Relaxed point defects in Cu2HgSnSe3S (Cm)

Each is one defect in a periodic cell, named by the atoms that it adds and removes. Nearby atoms may have rearranged, and its site needn't be the most stable one. Unless it was free, the lattice is the bulk crystal's, which may come from another functional.

Cu in place of one S atom (Cu13Hg6S5Se18Sn6, charge +1), relaxed in r2SCAN:
48
Lattice="-4.0608 -8.1994 5.6756 4.0608 -8.1994 -5.6756 8.2161 -4.0997 5.6737" pbc="T T T"
Hg 5.455 -8.203 -3.205
Sn 2.476 -8.191 -2.985
Se 6.133 -10.205 -1.306
Se 2.078 -6.234 -1.258
Se 2.081 -10.134 -1.233
Cu 4.126 -10.418 0.039
Cu 0.025 -6.307 -0.002
Cu 4.11 -6.022 0.042
Cu 4.17 -14.283 0.117
Cu 8.154 -10.161 0.065
S 4.068 -12.321 1.247
Se 8.474 -12.282 1.227
Se 0.101 -12.209 1.203
S -0.007 -8.197 1.221
Se 4.188 -8.212 1.163
S 8.093 -8.179 1.188
Se 0.087 -4.185 1.245
S 4.025 -4.108 1.242
Se 4.04 -16.416 1.277
Hg 10.134 -16.188 2.727
Hg 6.247 -12.274 2.706
Hg 10.15 -8.399 2.681
Sn 6.133 -16.392 2.797
Sn 2.149 -12.321 2.818
Hg 2.079 -8.173 2.804
Sn 6.187 -8.181 2.775
Sn 2.137 -4.068 2.856
Se 2.029 -14.387 4.334
Se 6.141 -18.41 4.424
Se 6.173 -14.381 4.389
Se 2.075 -10.302 4.429
Se -1.939 -10.169 4.408
Se 6.195 -10.182 4.391
Se -1.924 -6.258 4.397
Se 6.149 -6.174 4.429
Se 2.12 -6.083 4.471
Cu 8.28 -18.138 5.371
Cu 8.265 -6.446 5.415
Cu 4.092 -14.491 5.599
Cu 8.214 -14.184 5.644
Cu -3.072 -8.195 5.561
Cu 4.152 -10.128 5.665
Cu 0.097 -10.346 5.805
Cu 4.154 -6.242 5.822
Se 4.2 -12.324 6.764
S 4.011 -8.232 6.896
Sn 6.234 -12.319 8.338
Hg 2.094 -12.291 8.4

Cu in place of one S atom (Cu13Hg6S5Se18Sn6, charge -1), relaxed in r2SCAN:
48
Lattice="-4.0608 -8.1994 5.6756 4.0608 -8.1994 -5.6756 8.2161 -4.0997 5.6737" pbc="T T T"
Hg 2.093 -12.166 -2.841
Se 6.1 -10.085 -1.484
Se 2.079 -6.283 -1.307
Se 2.074 -10.093 -1.239
Cu 0.219 -2.415 -0.269
Cu 0.169 -14.276 -0.02
Cu 4.173 -10.381 -0.034
Cu 8.047 -10.172 -0.035
Cu 0.028 -10.11 0.002
Cu 0.042 -6.368 -0.027
Cu 4.147 -6.063 -0.029
Cu 4.182 -14.315 0.104
Cu 11.574 -12.485 0.295
S 3.973 -12.312 1.176
Se 0.098 -12.247 1.218
S -0.026 -8.224 1.242
Se 4.238 -8.215 1.183
S 8.1 -8.235 1.191
Se 0.177 -4.229 1.225
S 4.069 -4.151 1.228
Se 4.23 -16.438 1.316
Se 8.009 -12.225 1.27
Hg 1.363 -16.078 1.769
Sn 10.325 -12.32 2.543
Hg 10.155 -8.32 2.749
Sn 2.121 -12.321 2.834
Hg 5.938 -12.231 2.84
Sn -1.964 -8.202 2.771
Hg 2.085 -8.157 2.773
Sn 6.24 -8.078 2.844
Sn 6.239 -16.414 2.868
Sn 2.184 -4.034 2.862
Se 2.078 -14.422 4.268
Se 2.146 -10.287 4.427
Se -1.806 -10.243 4.362
Se -1.887 -6.186 4.377
Se 2.146 -6.083 4.443
Se 6.171 -14.394 4.451
Se 6.183 -10.114 4.463
Se 6.219 -18.465 4.563
Se 6.214 -5.998 4.684
Cu 4.062 -14.531 5.663
Cu 0.185 -10.362 5.832
Cu 4.168 -10.101 5.772
Cu 4.099 -6.207 5.927
Se 4.228 -12.343 6.821
S 4.117 -8.198 6.998
Hg 2.089 -12.255 8.408

Cu in place of one S atom (Cu13Hg6S5Se18Sn6, charge -3), loosely relaxed in r2SCAN:
48
Lattice="-4.0608 -8.1994 5.6756 4.0608 -8.1994 -5.6756 8.2161 -4.0997 5.6737" pbc="T T T"
Sn 2.149 -8.138 -2.978
Se 6.122 -10.171 -1.462
Se 1.967 -10.154 -1.243
Se 2.005 -6.188 -1.182
Cu 0.295 -14.139 -0.088
Cu 4.133 -10.521 -0.137
Cu 4.161 -6.112 -0.056
Cu 0.348 -2.131 -0.072
Cu 8.045 -10.263 -0.008
Cu 4.23 -14.379 0.11
Cu -0.041 -6.307 0.059
Cu 11.477 -12.19 0.384
Se 4.117 -8.347 0.981
S 8.065 -8.298 1.135
S 3.992 -12.376 1.172
S 4.106 -4.196 1.209
Se 0.197 -4.131 1.212
Se 4.255 -16.48 1.326
Se 0.066 -12.224 1.266
S -0.049 -8.201 1.263
Se 8.037 -12.26 1.369
Hg 1.406 -16.205 1.64
Hg 10.279 -16.198 2.71
Hg 10.002 -8.365 2.724
Hg 2.163 -8.196 2.705
Sn 2.127 -12.363 2.82
Sn 6.094 -7.911 2.793
Sn 2.213 -4.086 2.848
Sn 6.273 -16.479 2.915
Hg 5.937 -12.15 2.89
Se 2.073 -14.469 4.243
Se -1.772 -10.263 4.32
Se -1.802 -6.143 4.299
Se 6.149 -14.388 4.406
Se 2.137 -10.321 4.404
Se 6.167 -10.088 4.442
Se 2.2 -6.134 4.44
Se 6.28 -18.567 4.626
Se 6.352 -5.759 4.892
Cu 4.061 -14.58 5.627
Cu 8.153 -14.194 5.713
Cu 4.154 -10.129 5.74
Cu 0.192 -10.393 5.833
Cu 4.159 -6.184 5.915
Se 4.224 -12.374 6.798
S 4.093 -8.213 6.945
Hg 2.11 -12.366 8.429
Sn 6.227 -12.311 8.445

Cu in place of one Se atom (Cu13Hg6S6Se17Sn6, charge +1), relaxed in r2SCAN:
48
Lattice="-4.0608 -8.1994 5.6756 4.0608 -8.1994 -5.6756 8.2161 -4.0997 5.6737" pbc="T T T"
S 3.903 -8.2 -4.462
Sn 2.063 -7.891 -2.754
Hg 2.03 -4.344 -2.819
Se 2.061 -10.129 -1.355
Se 6.144 -10.296 -1.326
Cu 2.037 -6.066 -0.882
Cu 4.07 -10.384 -0.068
Cu 0.009 -14.482 0.023
Cu 4.095 -14.216 -0.003
Cu 8.168 -10.156 0.017
Cu 4.361 -6.018 0.193
Se 0.07 -12.316 1.136
Se 4.163 -8.21 1.099
Se 0.166 -4.101 1.056
S 4.008 -4.059 1.131
S 4.026 -12.278 1.161
Se 8.354 -12.302 1.161
S -0.033 -8.28 1.17
S 8.165 -8.233 1.2
Hg 1.97 -16.441 2.626
Hg 6.166 -12.341 2.637
Sn 6.197 -16.423 2.734
Sn 2.109 -12.297 2.728
Sn 6.225 -8.179 2.728
Hg 2.044 -8.187 2.768
Sn 2.127 -4.112 2.763
Se 6.154 -14.413 4.338
Se 2.108 -14.335 4.32
Se -2.024 -10.233 4.331
Se 6.16 -10.214 4.32
Se 6.159 -18.405 4.372
Se 2.086 -10.315 4.373
Se -2.006 -6.215 4.361
Se 6.16 -6.186 4.362
Se 2.097 -6.091 4.402
Cu 8.238 -14.279 5.558
Cu 0.009 -10.32 5.622
Cu 8.228 -5.975 5.598
Cu 4.145 -14.522 5.678
Cu 4.144 -10.136 5.655
Cu 4.158 -6.28 5.694
Cu 7.968 -10.367 5.896
Se 4.223 -12.322 6.767
Se 0.122 -8.198 6.785
S 4.07 -8.216 6.854
Hg 2.088 -12.278 8.386
Sn 6.222 -12.31 8.391
Hg 6.16 -8.177 8.404

Cu in place of one Se atom (Cu13Hg6S6Se17Sn6, charge -1), loosely relaxed in r2SCAN:
48
Lattice="-4.0608 -8.1994 5.6756 4.0608 -8.1994 -5.6756 8.2161 -4.0997 5.6737" pbc="T T T"
S 3.978 -8.21 -4.418
Hg 2.177 -12.204 -2.834
Se 6.158 -10.152 -1.45
Se 2.056 -6.191 -1.29
Se 2.094 -10.115 -1.217
Cu 8.151 -10.112 -0.103
Cu 4.2 -6.037 -0.078
Cu 3.942 -14.066 -0.01
Cu 4.241 -10.384 -0.005
Cu 0.014 -6.284 0.014
Cu -0.067 -14.483 0.115
Cu -0.043 -1.931 0.093
Se 0.079 -12.285 1.133
Se 8.246 -12.253 1.134
S -0.07 -8.227 1.178
Se 4.183 -8.2 1.161
S 8.087 -8.199 1.165
Se 0.177 -4.132 1.176
S 3.979 -12.239 1.27
S 4.048 -4.203 1.284
Hg 2.749 -16.409 1.797
Sn 6.181 -16.406 2.483
Sn 10.28 -12.282 2.741
Hg 2.029 -8.206 2.715
Hg 6.128 -12.364 2.773
Sn 6.202 -8.182 2.773
Sn 2.022 -12.243 2.902
Sn 2.113 -4.127 2.905
Se 2.091 -14.439 4.215
Se 6.156 -14.492 4.316
Se 6.201 -18.282 4.361
Se -2.107 -10.223 4.355
Se 6.177 -10.198 4.377
Se -2.086 -6.215 4.4
Se 6.161 -6.19 4.402
Se 2.014 -6.237 4.615
Se 1.992 -10.093 4.684
Cu 4.071 -14.485 5.593
Cu 8.18 -14.258 5.631
Cu -0.159 -10.611 5.649
Cu 4.198 -10.094 5.777
Cu 4.169 -6.273 5.798
Cu 0.763 -8.244 5.972
Se 4.212 -12.333 6.786
S 4.342 -8.188 6.982
Hg 6.112 -16.446 8.336
Sn 6.218 -12.3 8.414
Hg 2.118 -12.212 8.494

Cu in place of one Se atom (Cu13Hg6S6Se17Sn6, charge -3), relaxed in r2SCAN:
48
Lattice="-4.0608 -8.1994 5.6756 4.0608 -8.1994 -5.6756 8.2161 -4.0997 5.6737" pbc="T T T"
S 3.951 -8.247 -4.418
Se 6.175 -9.944 -1.482
Se 2.093 -6.21 -1.29
Se 2.113 -10.126 -1.231
Cu 3.874 -14.044 -0.131
Cu 8.127 -10.095 -0.072
Cu 4.309 -6.068 -0.137
Cu 4.282 -10.381 -0.045
Cu 0.074 -10.217 0.048
Cu 0.032 -6.254 0.002
Cu -0.054 -14.509 0.122
Se 8.194 -12.26 1.138
S 4.048 -4.174 1.147
Se 0.211 -12.342 1.226
S 3.994 -12.269 1.202
S -0.086 -8.217 1.154
Se 4.206 -8.21 1.158
S 8.11 -8.199 1.228
Se 0.253 -4.111 1.177
Hg 2.729 -16.576 1.654
Sn 6.083 -16.336 2.624
Hg 2.027 -8.178 2.638
Sn 10.252 -12.291 2.731
Hg 6.039 -12.409 2.77
Sn 6.197 -8.178 2.798
Hg -1.827 -3.982 2.751
Sn 2.215 -4.089 3.018
Sn 2.168 -12.322 3.094
Se 2.157 -14.73 4.134
Se -2.158 -10.243 4.298
Se -2.168 -6.19 4.34
Se 6.186 -18.324 4.419
Se 6.146 -10.188 4.398
Se 6.098 -6.156 4.375
Se 6.228 -14.42 4.466
Se 1.929 -9.925 4.703
Se 1.961 -6.412 4.672
Cu 4.067 -14.502 5.61
Cu -0.212 -10.467 5.679
Cu 8.132 -6.049 5.713
Cu 4.14 -10.044 5.792
Cu 4.145 -6.301 5.835
Cu 0.81 -8.155 6.001
Se 4.155 -12.312 6.756
S 4.279 -8.183 7.085
Hg 6.213 -16.461 8.301
Sn 6.181 -12.298 8.381
Hg 2.013 -12.142 8.414

Cu in place of one Se atom (Cu13Hg6S6Se17Sn6, charge -2, atomic moments summing to 0.8 μB), relaxed in r2SCAN:
48
Lattice="-4.0608 -8.1994 5.6756 4.0608 -8.1994 -5.6756 8.2161 -4.0997 5.6737" pbc="T T T"
S 3.976 -8.221 -4.418
Se 6.166 -10.072 -1.465
Se 2.075 -6.2 -1.297
Se 2.104 -10.123 -1.223
Cu 3.93 -14.036 -0.076
Cu 8.138 -10.107 -0.084
Cu 4.256 -6.048 -0.119
Cu 4.257 -10.373 -0.018
Cu 0.023 -10.176 0.024
Cu 0.024 -6.259 0.003
Cu -0.065 -14.497 0.108
Se 8.226 -12.262 1.136
Se 0.133 -12.316 1.168
S 3.996 -12.247 1.237
S -0.08 -8.207 1.171
Se 4.195 -8.195 1.154
S 8.089 -8.195 1.188
S 4.05 -4.179 1.196
Se 0.211 -4.116 1.173
Hg 2.754 -16.617 1.738
Sn 6.13 -16.352 2.563
Sn 10.274 -12.29 2.734
Hg 2.031 -8.217 2.674
Hg 6.089 -12.369 2.774
Sn 6.197 -8.173 2.784
Hg -1.849 -4 2.799
Sn 2.084 -12.279 2.978
Sn 2.166 -4.137 2.954
Se 2.122 -14.585 4.157
Se -2.142 -10.239 4.32
Se 6.186 -18.302 4.386
Se 6.199 -14.44 4.404
Se 6.157 -10.182 4.389
Se -2.113 -6.207 4.388
Se 6.129 -6.164 4.383
Se 1.956 -10.01 4.703
Se 1.995 -6.36 4.659
Cu 4.064 -14.486 5.597
Cu -0.204 -10.496 5.694
Cu 8.147 -6.034 5.741
Cu 4.163 -10.062 5.79
Cu 4.162 -6.295 5.818
Cu 0.791 -8.177 5.981
Se 4.186 -12.318 6.775
S 4.308 -8.186 7.046
Hg 6.152 -16.46 8.31
Sn 6.199 -12.299 8.403
Hg 2.056 -12.175 8.441

Cu in place of one Sn atom (Cu13Hg6S6Se18Sn5, charge -3), loosely relaxed in r2SCAN:
48
Lattice="-4.0608 -8.1994 5.6756 4.0608 -8.1994 -5.6756 8.2161 -4.0997 5.6737" pbc="T T T"
S 4.002 -8.205 -4.472
Se 6.137 -10.294 -1.289
Se 2.057 -10.209 -1.304
Se 2.048 -6.201 -1.312
Cu 8.261 -10.143 -0.059
Cu 4.098 -10.399 0.022
Cu -0.002 -6.272 0.008
Cu 4.106 -6.017 0.011
Cu 4.092 -14.283 0.067
Se 0.109 -12.305 1.112
Se 8.263 -12.304 1.141
S 8.112 -8.22 1.15
Se 4.327 -16.393 1.204
S 4.032 -12.318 1.219
S -0.065 -8.211 1.196
Se 4.184 -8.21 1.162
Se 0.068 -4.097 1.169
S 4.038 -4.088 1.205
Hg 2.191 -16.409 2.611
Cu 6.225 -16.383 2.682
Sn 10.284 -12.322 2.734
Sn 2.099 -12.303 2.762
Hg 2.016 -8.191 2.768
Sn 6.225 -8.193 2.772
Sn 2.105 -4.083 2.752
Hg 6.15 -12.492 2.876
Se 6.187 -18.187 4.314
Se 6.186 -14.59 4.314
Se 2.081 -14.309 4.381
Se 2.074 -10.314 4.411
Se -2.003 -10.179 4.367
Se 6.145 -10.203 4.381
Se -2.011 -6.186 4.388
Se 6.143 -6.177 4.369
Se 2.073 -6.073 4.402
Cu 8.155 -18.593 5.632
Cu 4.194 -14.501 5.615
Cu 8.169 -14.214 5.603
Cu 4.114 -10.113 5.747
Cu 4.118 -6.318 5.727
Cu 8.214 -6.031 5.659
Cu 0.029 -10.302 5.756
Se 4.204 -12.336 6.809
S 3.884 -8.205 6.91
Hg 5.922 -8.227 8.298
Hg 6.144 -16.365 8.367
Sn 6.205 -12.262 8.42
Hg 2.097 -12.08 8.551

Cu in place of one Sn atom (Cu13Hg6S6Se18Sn5, charge -2, atomic moments summing to 0.9 μB), relaxed in r2SCAN:
48
Lattice="-4.0608 -8.1994 5.6756 4.0608 -8.1994 -5.6756 8.2161 -4.0997 5.6737" pbc="T T T"
S 4.003 -8.199 -4.479
Se 6.134 -10.293 -1.295
Se 2.058 -10.211 -1.308
Se 2.046 -6.202 -1.307
Cu 8.253 -10.137 -0.052
Cu 4.099 -10.412 0.024
Cu -0.003 -6.266 0.013
Cu 4.103 -6.007 0.015
Cu 4.088 -14.298 0.055
Se 0.118 -12.31 1.125
Se 8.263 -12.306 1.135
Se 4.173 -8.211 1.148
Se 4.333 -16.399 1.217
S 4.038 -12.336 1.219
S -0.069 -8.215 1.182
S 8.103 -8.219 1.181
Se 0.067 -4.094 1.164
S 4.037 -4.077 1.209
Hg 2.188 -16.4 2.616
Cu 6.236 -16.386 2.711
Sn 10.292 -12.315 2.737
Sn 2.107 -12.306 2.767
Hg 2.011 -8.193 2.759
Sn 6.196 -8.194 2.763
Sn 2.101 -4.084 2.75
Hg 6.152 -12.497 2.862
Se 6.184 -18.182 4.332
Se 6.172 -14.604 4.339
Se 2.077 -14.309 4.386
Se 2.068 -10.308 4.403
Se -2.011 -10.184 4.366
Se 6.156 -10.213 4.367
Se -2.01 -6.19 4.377
Se 6.15 -6.173 4.362
Se 2.068 -6.077 4.394
Cu 8.159 -18.591 5.628
Cu 4.181 -14.493 5.648
Cu 8.167 -14.226 5.608
Cu 0.025 -10.302 5.742
Cu 4.128 -10.085 5.714
Cu 4.125 -6.316 5.711
Cu 8.21 -6.029 5.662
Se 4.203 -12.31 6.801
S 3.903 -8.197 6.919
Hg 5.945 -8.22 8.311
Hg 6.155 -16.375 8.376
Sn 6.213 -12.275 8.419
Hg 2.093 -12.088 8.53

Hg in place of one S atom (Cu12Hg7S5Se18Sn6, charge +2), relaxed in r2SCAN:
48
Lattice="-4.0608 -8.1994 5.6756 4.0608 -8.1994 -5.6756 8.2161 -4.0997 5.6737" pbc="T T T"
Hg 4.241 -8.196 -4.87
Sn 2.128 -8.187 -2.891
Se 2.007 -10.19 -1.253
Se 2.041 -6.177 -1.271
Se 6.102 -10.339 -1.242
Cu 4.199 -14.251 0.031
Cu 4.024 -10.408 0.02
Cu 0 -6.281 0.009
Cu 8.169 -10.179 0.059
Cu 4.026 -6.038 0.067
Se 4.182 -8.225 1.119
S 8.094 -8.187 1.15
S 4.034 -12.324 1.187
Se 8.3 -12.298 1.206
Se 0.078 -12.237 1.15
S -0.051 -8.192 1.207
Se 0.121 -4.137 1.159
S 4.06 -4.107 1.219
Sn 2.12 -12.272 2.744
Hg 6.093 -12.273 2.744
Hg 10.145 -8.28 2.678
Hg 2.042 -8.172 2.728
Sn 6.186 -8.202 2.728
Sn 6.262 -16.387 2.754
Sn 2.151 -4.114 2.777
Hg 2.414 -16.398 2.995
Se -1.847 -10.217 4.334
Se -1.875 -6.189 4.348
Se 6.139 -18.4 4.379
Se 6.138 -14.392 4.366
Se 1.994 -14.248 4.405
Se 2.132 -10.285 4.372
Se 6.199 -10.18 4.371
Se 6.162 -6.194 4.375
Se 2.157 -6.1 4.406
Cu 8.327 -6.488 5.237
Cu 8.306 -18.105 5.266
Cu 4.083 -14.465 5.627
Cu 8.153 -14.2 5.658
Cu 0.148 -10.398 5.718
Cu 4.173 -10.13 5.657
Cu 4.176 -6.249 5.783
Se 4.234 -12.308 6.77
Se 0.179 -8.223 6.792
S 4.096 -8.223 6.856
Hg 2.13 -12.302 8.378
Sn 6.227 -12.301 8.392
Hg 6.169 -8.096 8.385

Hg in place of one S atom (Cu12Hg7S5Se18Sn6, charge -2), relaxed in r2SCAN:
48
Lattice="-4.0608 -8.1994 5.6756 4.0608 -8.1994 -5.6756 8.2161 -4.0997 5.6737" pbc="T T T"
Hg 3.936 -8.199 -5.48
Hg 5.509 -8.214 -3.067
Sn 2.456 -8.201 -2.842
Se 6.154 -10.321 -1.211
Se 1.996 -10.184 -1.111
Se 1.985 -6.213 -1.121
Cu 4.102 -10.456 0.042
Cu 8.204 -10.215 0.042
Cu 4.171 -14.282 0.105
Cu 4.087 -6.007 0.052
Se 4.119 -8.245 1.132
Se 0.049 -12.252 1.248
S 8.095 -8.258 1.182
S -0.09 -8.22 1.248
Se 0.097 -4.164 1.221
Se 4.009 -16.377 1.285
S 4.008 -12.348 1.273
Se 8.404 -12.305 1.267
S 4.043 -4.089 1.286
Sn 6.132 -16.294 2.673
Hg 10.144 -16.132 2.733
Hg 6.225 -12.292 2.656
Sn 6.133 -8.259 2.718
Sn 2.108 -12.312 2.847
Hg 10.108 -8.406 2.78
Hg 2.004 -8.155 2.794
Sn 2.123 -4.069 2.849
Se 6.186 -18.283 4.334
Se -1.793 -10.271 4.284
Se 6.213 -6.258 4.345
Se -1.821 -6.065 4.282
Se 6.129 -14.371 4.394
Se 2.076 -10.264 4.443
Se 6.145 -10.219 4.39
Se 2.057 -14.284 4.453
Se 2.141 -6.087 4.457
Cu 8.364 -17.975 5.235
Cu 8.404 -6.622 5.221
Cu 4.09 -14.536 5.687
Cu 8.12 -14.227 5.719
Cu 8.125 -10.415 5.747
Cu 4.132 -10.141 5.714
Cu 4.209 -6.2 5.755
Cu 0.111 -10.315 5.857
Se 4.223 -12.336 6.806
S 4.07 -8.184 6.853
Hg 2.12 -12.249 8.449
Sn 6.207 -12.265 8.465

Hg in place of one S atom (Cu12Hg7S5Se18Sn6, charge +1, atomic moments summing to 0.7 μB), relaxed in r2SCAN:
48
Lattice="-4.0608 -8.1994 5.6756 4.0608 -8.1994 -5.6756 8.2161 -4.0997 5.6737" pbc="T T T"
Hg 4.414 -8.201 -4.878
Sn 2.188 -8.188 -2.935
Se 6.107 -10.321 -1.255
Se 1.982 -10.168 -1.228
Se 1.991 -6.199 -1.246
Cu 4.193 -14.245 0.03
Cu 4.03 -10.408 0.004
Cu 4.012 -6.024 0.031
Cu 8.163 -10.184 0.062
Se 4.18 -8.215 1.112
S 4.027 -12.321 1.187
Se 8.272 -12.303 1.206
Se 0.066 -12.245 1.163
S -0.059 -8.196 1.207
S 8.092 -8.2 1.167
Se 0.114 -4.145 1.155
S 4.059 -4.107 1.218
Hg 10.249 -16.246 2.735
Sn 2.115 -12.283 2.744
Hg 6.107 -12.281 2.729
Hg 10.152 -8.323 2.71
Hg 2.039 -8.172 2.727
Sn 6.178 -8.204 2.733
Sn 6.281 -16.38 2.762
Sn 2.142 -4.103 2.768
Hg 2.366 -16.389 2.923
Se -1.844 -10.233 4.308
Se -1.869 -6.166 4.319
Se 6.143 -18.395 4.396
Se 6.124 -14.393 4.382
Se 2 -14.259 4.409
Se 2.126 -10.291 4.364
Se 6.171 -10.184 4.37
Se 6.165 -6.197 4.382
Se 2.151 -6.093 4.394
Cu 8.334 -6.495 5.24
Cu 8.314 -18.105 5.274
Cu 4.076 -14.476 5.654
Cu 8.14 -14.201 5.676
Cu 0.144 -10.396 5.721
Cu 8.173 -10.395 5.688
Cu 4.158 -10.127 5.667
Cu 4.168 -6.246 5.774
Se 4.228 -12.31 6.78
Se 0.223 -8.221 6.791
S 4.114 -8.217 6.865
Hg 2.121 -12.294 8.394
Sn 6.23 -12.297 8.4

Hg in place of one S atom (Cu12Hg7S5Se18Sn6, charge -1, atomic moments summing to 0.7 μB), relaxed in r2SCAN:
48
Lattice="-4.0608 -8.1994 5.6756 4.0608 -8.1994 -5.6756 8.2161 -4.0997 5.6737" pbc="T T T"
Hg 4.176 -8.199 -5.382
Hg 5.673 -8.221 -2.952
Sn 2.446 -8.188 -2.817
Se 6.137 -10.322 -1.213
Se 1.982 -10.183 -1.107
Se 1.946 -6.2 -1.118
Cu 4.046 -5.985 0.049
Cu 4.173 -14.269 0.099
Cu 4.088 -10.439 0.054
Cu 8.194 -10.209 0.056
Se 4.134 -8.214 1.136
Se 4.067 -16.397 1.242
Se 0.054 -12.244 1.217
S -0.091 -8.209 1.248
S 8.075 -8.233 1.181
Se 0.073 -4.148 1.207
S 4.029 -12.341 1.268
Se 8.422 -12.299 1.26
S 4.031 -4.076 1.276
Sn 6.139 -16.331 2.716
Hg 10.146 -16.114 2.729
Hg 6.237 -12.303 2.671
Hg 10.126 -8.452 2.733
Sn 6.138 -8.251 2.727
Sn 2.105 -12.302 2.816
Hg 2.018 -8.17 2.786
Sn 2.104 -4.087 2.828
Se -1.822 -10.297 4.247
Se -1.821 -6.078 4.264
Se 6.169 -18.322 4.366
Se 6.111 -14.382 4.396
Se 2.016 -14.281 4.442
Se 2.076 -10.282 4.427
Se 6.13 -10.215 4.381
Se 6.182 -6.255 4.356
Se 2.143 -6.09 4.451
Cu 8.359 -17.985 5.225
Cu 8.366 -6.608 5.199
Cu 4.071 -14.501 5.68
Cu 8.105 -14.205 5.718
Cu 4.127 -10.13 5.704
Cu 8.092 -10.402 5.757
Cu 0.088 -10.332 5.802
Cu 4.196 -6.21 5.773
Se 4.21 -12.32 6.82
S 4.046 -8.193 6.872
Hg 2.095 -12.277 8.45
Sn 6.21 -12.283 8.456

Hg in place of one Se atom (Cu12Hg7S6Se17Sn6, charge -2), relaxed in r2SCAN:
48
Lattice="-4.0608 -8.1994 5.6756 4.0608 -8.1994 -5.6756 8.2161 -4.0997 5.6737" pbc="T T T"
S 4.042 -8.26 -4.388
Se 2.145 -10.183 -1.258
Se 6.194 -10.178 -1.309
Se 2.077 -6.226 -1.297
Cu 3.974 -13.782 -0.344
Cu 4.223 -10.357 0.027
Cu 0.125 -10.158 0.048
Cu 8.22 -10.144 -0.016
Cu 0.032 -6.261 -0.003
Cu 4.183 -6.104 -0.047
Cu 0.062 -14.528 0.155
Se 0.169 -4.095 1.133
Se 0.212 -12.324 1.188
S 4.121 -12.257 1.235
Se 8.238 -12.288 1.179
S -0.02 -8.191 1.183
Se 4.207 -8.214 1.187
S 8.122 -8.218 1.211
S 4.128 -4.188 1.172
Hg 2.56 -16.425 2.381
Sn 5.915 -16.406 2.724
Sn 10.31 -12.322 2.732
Hg 2.042 -8.158 2.753
Sn 6.227 -8.193 2.803
Sn 2.203 -4.01 2.78
Sn 2.222 -12.351 2.867
Hg 6.184 -12.428 2.879
Se -2.165 -10.248 4.282
Se -2.126 -6.098 4.289
Se 2.134 -14.447 4.351
Se 2.043 -10.263 4.437
Se 6.149 -10.189 4.422
Se 6.091 -6.18 4.391
Se 2.05 -6.054 4.399
Se 6.268 -18.375 4.512
Se 6.26 -14.452 4.521
Cu -0.12 -10.808 5.327
Cu 4.143 -14.477 5.689
Cu 8.126 -6.024 5.706
Cu 4.106 -10.09 5.756
Hg 0.164 -8.192 5.843
Cu 4.074 -6.265 5.765
Se 4.216 -12.305 6.82
S 4.039 -8.178 6.96
Hg 6.216 -16.494 8.314
Hg 6.157 -8.032 8.257
Sn 6.252 -12.262 8.404
Hg 2.112 -12.161 8.497

Hg in place of one Se atom (Cu12Hg7S6Se17Sn6, charge -4), loosely relaxed in r2SCAN:
48
Lattice="-4.0608 -8.1994 5.6756 4.0608 -8.1994 -5.6756 8.2161 -4.0997 5.6737" pbc="T T T"
S 4.016 -8.271 -4.418
Sn 2.126 -8.221 -2.909
Se 2.154 -6.171 -1.371
Se 2.189 -10.244 -1.35
Se 6.159 -10.214 -1.294
Se 1.832 -14.017 -1.223
Cu 3.977 -13.713 -0.31
Cu 0.136 -10.239 -0.108
Cu 0.097 -6.26 -0.099
Cu 4.189 -10.35 0.039
Cu 8.194 -10.175 -0.028
Cu 4.182 -6.052 -0.031
Cu -0.066 -14.53 0.162
S 0.105 -8.245 0.921
S 8.059 -8.203 1.139
Se 0.131 -12.299 1.196
Se 8.259 -12.297 1.197
Se 4.184 -8.191 1.183
Se 0.099 -4.182 1.172
S 4.111 -12.214 1.312
S 4.2 -4.21 1.296
Hg 2.58 -16.368 2.439
Sn 5.83 -16.411 2.611
Hg 1.919 -8.183 2.684
Sn 6.201 -8.171 2.78
Sn 2.168 -4.021 2.765
Hg 6.192 -12.395 2.894
Sn 2.141 -12.328 2.858
Sn -1.509 -8.135 3.07
Se 6.242 -14.488 4.444
Se 2.177 -14.352 4.422
Se -2.208 -10.495 4.439
Se 6.178 -10.161 4.416
Se 6.075 -6.179 4.396
Se 2.016 -6.053 4.384
Se 6.195 -18.346 4.45
Se 2.082 -10.284 4.451
Cu -0.067 -10.893 5.389
Hg -0.073 -8.198 5.707
Cu 4.034 -6.246 5.723
Cu 4.214 -14.365 5.754
Cu 4.152 -10.195 5.81
Cu 8.087 -6.08 5.754
S 3.972 -8.189 6.863
Se 4.486 -12.296 6.999
Hg 6.057 -8.152 8.198
Hg 6.114 -16.386 8.254
Hg 2.347 -12.175 8.461

Hg in place of one Se atom (Cu12Hg7S6Se17Sn6, charge -1, atomic moments summing to 0.7 μB), relaxed in r2SCAN:
48
Lattice="-4.0608 -8.1994 5.6756 4.0608 -8.1994 -5.6756 8.2161 -4.0997 5.6737" pbc="T T T"
S 3.936 -8.243 -4.473
Se 6.206 -10.255 -1.307
Se 2.141 -10.174 -1.259
Se 2.088 -6.207 -1.306
Cu 4.003 -13.863 -0.306
Cu 4.215 -10.361 0.024
Cu 0.104 -10.157 0.039
Cu 8.241 -10.152 -0.019
Cu 0.041 -6.267 -0.007
Cu 4.181 -6.063 -0.049
Cu 0.015 -14.488 0.111
Se 8.241 -12.299 1.145
Se 0.182 -4.11 1.132
Se 0.171 -12.314 1.164
S 4.091 -12.266 1.224
S -0.009 -8.195 1.171
Se 4.204 -8.2 1.16
S 8.123 -8.215 1.173
S 4.133 -4.174 1.215
Hg 2.148 -16.389 2.586
Sn 6.087 -16.384 2.61
Sn 10.269 -12.312 2.745
Sn -1.943 -8.174 2.718
Hg 2.041 -8.171 2.746
Hg 6.171 -12.402 2.844
Sn 2.17 -12.286 2.82
Sn 6.225 -8.194 2.763
Sn 2.188 -4.079 2.774
Se -2.107 -10.237 4.298
Se -2.099 -6.145 4.321
Se 6.247 -18.33 4.438
Se 6.281 -14.455 4.449
Se 2.171 -14.337 4.381
Se 6.185 -10.189 4.388
Se 6.148 -6.191 4.365
Se 2.069 -6.102 4.431
Se 2.051 -10.237 4.461
Cu -0.077 -10.775 5.38
Cu 4.214 -14.471 5.686
Cu 4.145 -10.105 5.709
Cu 4.131 -6.276 5.722
Cu 8.176 -6.058 5.697
Hg -0.108 -8.22 6.21
Se 4.246 -12.305 6.798
S 4.18 -8.191 6.907
Hg 6.177 -16.464 8.317
Hg 6.229 -8.079 8.34
Hg 2.17 -12.179 8.506
